Relaxed structures from a DFT study of interstitial F next to interstitial F in GaN (P63mc)

They can include metastable forms, forms that only their symmetry keeps from distorting, and reference structures, such as a clean host or a free molecule. Many lattices were held, and may come from another functional. Learned potentials proposed many of the starting structures, and made any amorphous part.

A supercell with the defect (2 F, 78 Ga and 78 N atoms, charge -1, net moment 1 μB), relaxed in HSE06:
158
Lattice="11.1438 -2.7574 5.1846 -1.592 -8.2721 10.3692 6.3679 -5.5148 -10.3692" pbc="T T T"
N 7.957 -6.415 -8.422
Ga 6.371 -7.343 -7.795
N 12.75 -7.353 -5.823
N 6.371 -7.343 -5.84
N 9.563 -7.335 -5.847
N 4.761 -4.601 -5.811
Ga 6.372 -9.187 -5.224
Ga 4.765 -6.435 -5.204
Ga 7.974 -6.417 -5.222
Ga 11.16 -6.44 -5.181
N 6.369 -9.191 -3.278
N 9.581 -9.168 -3.278
N 4.763 -6.428 -3.263
N 7.99 -6.415 -3.282
N 12.736 -9.193 -3.231
N 15.912 -9.199 -3.235
N 11.148 -6.434 -3.227
N 3.181 -3.678 -3.213
N 6.362 -3.692 -3.203
Ga 4.724 -10.143 -2.747
Ga 8.001 -10.115 -2.699
Ga 6.385 -7.315 -2.698
Ga 11.143 -10.102 -2.59
Ga 14.325 -10.108 -2.599
Ga 12.731 -7.358 -2.587
Ga 15.894 -7.365 -2.58
Ga 9.554 -7.347 -2.605
Ga 4.77 -4.608 -2.572
Ga 7.959 -4.6 -2.581
N 4.668 -10.174 -0.868
N 8.044 -10.085 -0.79
N 6.433 -7.295 -0.789
N 6.374 -12.866 -0.65
N 14.322 -10.103 -0.656
N 3.192 -7.35 -0.651
N 11.155 -10.104 -0.637
N 12.736 -7.351 -0.631
N 9.571 -7.34 -0.647
N 4.778 -4.613 -0.624
N 7.966 -4.591 -0.631
N 11.143 -4.594 -0.629
N 3.186 -1.841 -0.627
Ga 6.318 -9.222 -0.436
Ga 4.795 -11.907 0
Ga 7.934 -11.883 0.023
Ga 11.135 -11.947 0.001
Ga 14.304 -11.942 -0.045
Ga 3.23 -9.196 0.003
Ga 9.553 -9.182 -0.025
Ga 12.737 -9.188 0.003
Ga 4.821 -6.489 0.019
Ga 7.967 -6.439 -0.022
Ga 11.148 -6.431 0.006
Ga 14.325 -6.436 0.018
Ga 3.193 -3.683 0
Ga 6.364 -3.68 0
Ga 1.596 -0.903 -0.008
F 6.398 -10.575 0.919
F 5.182 -8.478 0.919
N 14.297 -11.928 1.886
N 9.546 -9.206 1.944
N 1.602 -6.436 1.947
N 7.945 -6.439 1.945
N 9.575 -14.721 1.952
N 4.716 -11.97 1.989
N 8.031 -12 2.004
N 11.158 -11.952 1.958
N 3.131 -9.227 1.994
N 12.737 -9.188 1.954
N 11.132 -6.441 1.962
N 4.766 -6.347 2
N 3.175 -3.651 1.952
N 6.379 -3.667 1.956
N 9.552 -3.679 1.954
Ga 9.591 -12.899 2.614
Ga 12.75 -12.862 2.596
Ga 6.363 -12.84 2.585
Ga 11.152 -10.114 2.589
Ga 14.333 -10.115 2.586
Ga 3.201 -7.364 2.587
Ga 9.532 -7.367 2.592
Ga 12.73 -7.355 2.598
Ga 1.599 -4.596 2.575
Ga 7.963 -4.595 2.587
Ga 11.14 -4.598 2.595
Ga 4.769 -4.546 2.603
Ga 3.185 -1.815 2.572
Ga 6.389 -1.838 2.592
Ga 8.034 -10.182 2.687
Ga 4.734 -10.131 2.675
N 6.431 -9.155 2.707
Ga 6.34 -7.254 2.686
N 14.335 -15.627 4.546
N 12.74 -12.863 4.549
N 6.366 -12.85 4.546
N 11.156 -10.11 4.547
N 3.191 -7.357 4.549
N 12.737 -7.352 4.55
N 1.601 -4.595 4.529
N 7.969 -4.593 4.545
N 11.147 -4.595 4.548
N 9.571 -12.881 4.568
N 1.575 -10.117 4.571
N 4.729 -10.135 4.646
N 9.55 -7.356 4.551
N 4.781 -4.574 4.553
N 8.013 -10.14 4.651
N 6.364 -7.293 4.651
Ga 12.751 -14.698 5.186
Ga 4.763 -11.966 5.215
Ga 7.974 -11.976 5.215
Ga 11.159 -11.952 5.191
Ga 3.162 -9.188 5.219
Ga 6.365 -9.193 5.17
Ga 9.58 -9.189 5.216
Ga 12.757 -9.197 5.175
Ga 1.595 -6.442 5.159
Ga 4.754 -6.407 5.214
Ga 7.974 -6.418 5.215
Ga 11.147 -6.432 5.179
Ga 3.194 -3.653 5.153
Ga 6.378 -3.672 5.186
Ga 9.558 -3.664 5.181
N 12.716 -14.716 7.144
N 11.131 -11.953 7.144
N 6.363 -9.194 7.14
N 1.59 -6.448 7.102
N 11.147 -6.431 7.134
N 7.958 -11.961 7.162
N 3.171 -9.184 7.17
N 9.565 -9.187 7.162
N 4.755 -6.424 7.162
N 7.964 -6.434 7.16
Ga 9.55 -12.871 7.787
Ga 12.709 -12.882 7.799
Ga 1.586 -10.111 7.792
Ga 4.772 -10.113 7.777
Ga 7.955 -10.112 7.761
Ga 11.159 -10.118 7.769
Ga 6.354 -7.357 7.762
Ga -0.002 -7.348 7.771
Ga 3.168 -7.346 7.802
Ga 9.558 -7.35 7.778
N 4.773 -10.111 9.733
N 7.952 -10.114 9.714
N 11.153 -10.121 9.714
N 6.352 -7.357 9.714
N 9.548 -7.354 9.724
N 3.168 -7.339 9.748
Ga 9.552 -9.212 10.323
Ga 7.958 -11.945 10.369
Ga 11.139 -11.95 10.38
Ga 3.184 -9.179 10.369
Ga 6.367 -9.191 10.363
N 11.14 -11.953 12.331
N 6.382 -9.186 12.319
N 9.552 -9.234 12.255
Ga 7.969 -10.111 12.963
